Relaxed structures from a DFT study of CCHCHC adsorbed on Rh(111)

They can include metastable forms and reference structures, such as a clean host or a free molecule. Learned potentials proposed many of the starting structures, and made any amorphous part.

A slab (C4H2Rh64), relaxed in rev-vdW-DF2 with the first 32 atoms held:
70
Lattice="10.7803 0 0 -5.3901 9.336 0 0 0 22.5" pbc="T T F"
Rh 0 1.556 6
Rh 2.695 1.556 6
Rh 5.39 1.556 6
Rh 8.085 1.556 6
Rh -1.347 3.89 6
Rh 1.347 3.89 6
Rh 4.043 3.89 6
Rh 6.738 3.89 6
Rh -2.695 6.224 6
Rh 0 6.224 6
Rh 2.695 6.224 6
Rh 5.39 6.224 6
Rh -4.043 8.558 6
Rh -1.348 8.558 6
Rh 1.348 8.558 6
Rh 4.043 8.558 6
Rh 1.347 0.778 8.2
Rh 4.043 0.778 8.2
Rh 6.738 0.778 8.2
Rh 9.433 0.778 8.2
Rh 0 3.112 8.2
Rh 2.695 3.112 8.2
Rh 5.39 3.112 8.2
Rh 8.085 3.112 8.2
Rh -1.347 5.446 8.2
Rh 1.347 5.446 8.2
Rh 4.043 5.446 8.2
Rh 6.738 5.446 8.2
Rh -2.695 7.78 8.2
Rh 0 7.78 8.2
Rh 2.695 7.78 8.2
Rh 5.39 7.78 8.2
Rh 5.387 4.674 10.348
Rh -4.036 7.006 10.347
Rh 4.042 7.004 10.35
Rh 2.685 0.006 10.36
Rh 5.396 0.006 10.361
Rh 1.336 2.334 10.365
Rh 6.729 2.348 10.383
Rh 9.421 2.332 10.366
Rh 4.038 2.355 10.388
Rh -0.01 4.667 10.369
Rh 2.695 4.671 10.372
Rh 8.068 4.667 10.37
Rh -1.351 7 10.363
Rh 1.363 6.991 10.384
Rh 2.696 9.329 10.384
Rh 5.378 9.325 10.378
Rh -0.026 1.543 12.538
Rh 2.67 1.549 12.53
Rh 5.374 1.528 12.53
Rh -1.379 3.886 12.543
Rh 1.284 3.864 12.529
Rh -2.668 6.245 12.528
Rh -0.027 6.224 12.537
Rh -4.015 8.578 12.528
Rh -1.356 8.563 12.525
Rh 1.299 8.574 12.531
Rh 8.073 1.556 12.551
Rh 3.964 3.856 12.615
Rh 2.62 6.191 12.613
Rh 5.452 6.264 12.569
Rh 6.746 3.869 12.679
Rh 4.017 8.581 12.68
C 5.369 4.698 13.807
C 4.056 6.975 13.806
C 4.263 4.735 14.712
C 3.534 6.003 14.713
H 4.088 3.982 15.485
H 2.796 6.229 15.488

A slab (C4H2Rh64), relaxed in rev-vdW-DF2 with the first 32 atoms held:
70
Lattice="10.7803 0 0 -5.3901 9.336 0 0 0 22.5" pbc="T T F"
Rh 0 1.556 6
Rh 2.695 1.556 6
Rh 5.39 1.556 6
Rh 8.085 1.556 6
Rh -1.347 3.89 6
Rh 1.347 3.89 6
Rh 4.043 3.89 6
Rh 6.738 3.89 6
Rh -2.695 6.224 6
Rh 0 6.224 6
Rh 2.695 6.224 6
Rh 5.39 6.224 6
Rh -4.043 8.558 6
Rh -1.348 8.558 6
Rh 1.348 8.558 6
Rh 4.043 8.558 6
Rh 1.347 0.778 8.2
Rh 4.043 0.778 8.2
Rh 6.738 0.778 8.2
Rh 9.433 0.778 8.2
Rh 0 3.112 8.2
Rh 2.695 3.112 8.2
Rh 5.39 3.112 8.2
Rh 8.085 3.112 8.2
Rh -1.347 5.446 8.2
Rh 1.347 5.446 8.2
Rh 4.043 5.446 8.2
Rh 6.738 5.446 8.2
Rh -2.695 7.78 8.2
Rh 0 7.78 8.2
Rh 2.695 7.78 8.2
Rh 5.39 7.78 8.2
Rh -2.689 4.665 10.346
Rh 5.383 0.004 10.37
Rh 8.073 0.01 10.376
Rh 1.336 2.341 10.363
Rh 4.042 2.341 10.362
Rh 6.74 2.345 10.38
Rh 9.42 2.323 10.355
Rh 0.003 4.684 10.355
Rh 2.692 4.68 10.365
Rh 5.394 4.671 10.377
Rh -1.355 6.994 10.38
Rh 1.333 7.008 10.376
Rh 4.033 7.008 10.367
Rh 6.737 6.997 10.377
Rh -2.702 9.332 10.362
Rh 5.378 9.332 10.365
Rh 0.035 1.532 12.534
Rh 2.69 1.559 12.522
Rh 5.349 1.55 12.534
Rh 1.386 3.871 12.534
Rh 4.026 3.903 12.532
Rh 2.658 6.238 12.537
Rh 5.335 6.256 12.526
Rh -4.062 8.566 12.532
Rh -1.363 8.597 12.534
Rh 1.323 8.572 12.531
Rh 4.012 8.583 12.537
Rh -1.263 3.841 12.606
Rh 6.663 3.943 12.634
Rh -2.778 6.263 12.633
Rh 8.081 1.556 12.684
Rh -0.002 6.228 12.683
C 8.102 3.142 13.837
C -1.363 5.418 13.836
C 7.566 4.122 14.721
C -2.481 5.393 14.72
H 6.822 3.905 15.493
H -2.664 6.146 15.492
